Relaxed point defects in Lu2Mo3O12 (Pbcn)

Each is one defect in a periodic cell, named by the atoms that it adds and removes. Nearby atoms may have rearranged, and its site needn't be the most stable one. Unless it was free, the lattice is the bulk crystal's, which may come from another functional.

One interstitial K atom (KLu8Mo12O48, net moment 0.9 μB), relaxed in r2SCAN with the lattice free:
69
Lattice="0.0334 9.8496 -0.003 0.0615 -0.0031 10.0522 13.8169 9.8939 10.1342" pbc="T T T"
O 1.238 10.69 1.77
O 2.255 3.629 2.111
Mo 0.065 9.641 2.568
Mo 1.947 3.913 3.824
O 0.876 8.636 3.768
Mo 4.922 8.8 3.815
O 1.901 5.647 4.135
O 5.014 10.527 4.16
O 0.39 3.214 4.257
O 3.21 3.167 4.808
O 3.645 8.077 4.795
Lu 1.665 7.418 5.401
Lu 5.228 12.338 5.36
O 7.308 11.695 5.813
O 7.716 6.194 6.361
O 5.612 4.189 6.713
O 1.26 9.132 6.729
O 2.382 6.3 7.157
O 4.616 11.235 7.168
Mo 6.886 5.119 7.507
O 9.114 11.051 7.97
K 8.904 7.828 8.187
O 8.138 13.91 8.222
O 0.829 1.295 8.747
O 6.257 6.172 8.785
Mo 2.133 5.978 8.875
Mo 4.964 10.9 8.865
O 5.144 9.157 9.095
O 2.06 4.237 9.16
O 6.478 11.681 9.304
O 0.595 6.698 9.355
Lu 8.561 12.331 9.723
O 3.446 6.684 9.818
O 3.666 11.52 9.887
Lu 12.317 17.32 9.868
O 10.34 8.295 10.298
O 10.534 13.107 10.276
Lu 1.669 2.469 10.397
Lu 5.429 7.421 10.411
O 7.481 8.133 10.736
O 13.355 13.067 10.859
O 8.847 10.659 11.039
O 11.896 15.524 11.056
Mo 8.995 8.912 11.336
O 7.713 13.553 11.31
Mo 11.807 13.778 11.305
O 13.111 18.5 11.501
O 5.772 5.781 11.841
O 4.68 8.555 12.145
Mo 6.952 14.513 12.576
O 9.309 8.433 13.021
O 11.49 13.435 13.009
O 8.201 15.441 13.419
O 12.627 10.682 13.5
O 6.108 13.475 13.728
O 6.519 8.034 14.279
Lu 8.556 7.329 14.673
Lu 12.18 12.374 14.831
O 10.203 11.613 15.361
O 10.562 16.653 15.49
O 8.743 9.158 15.95
O 13.414 16.604 15.974
O 11.884 14.166 16.093
Mo 8.88 10.899 16.281
Mo 11.864 15.9 16.418
O 13.007 11.197 16.496
Mo 13.841 10.182 17.677
O 11.54 16.233 18.135
O 12.679 9.118 18.477
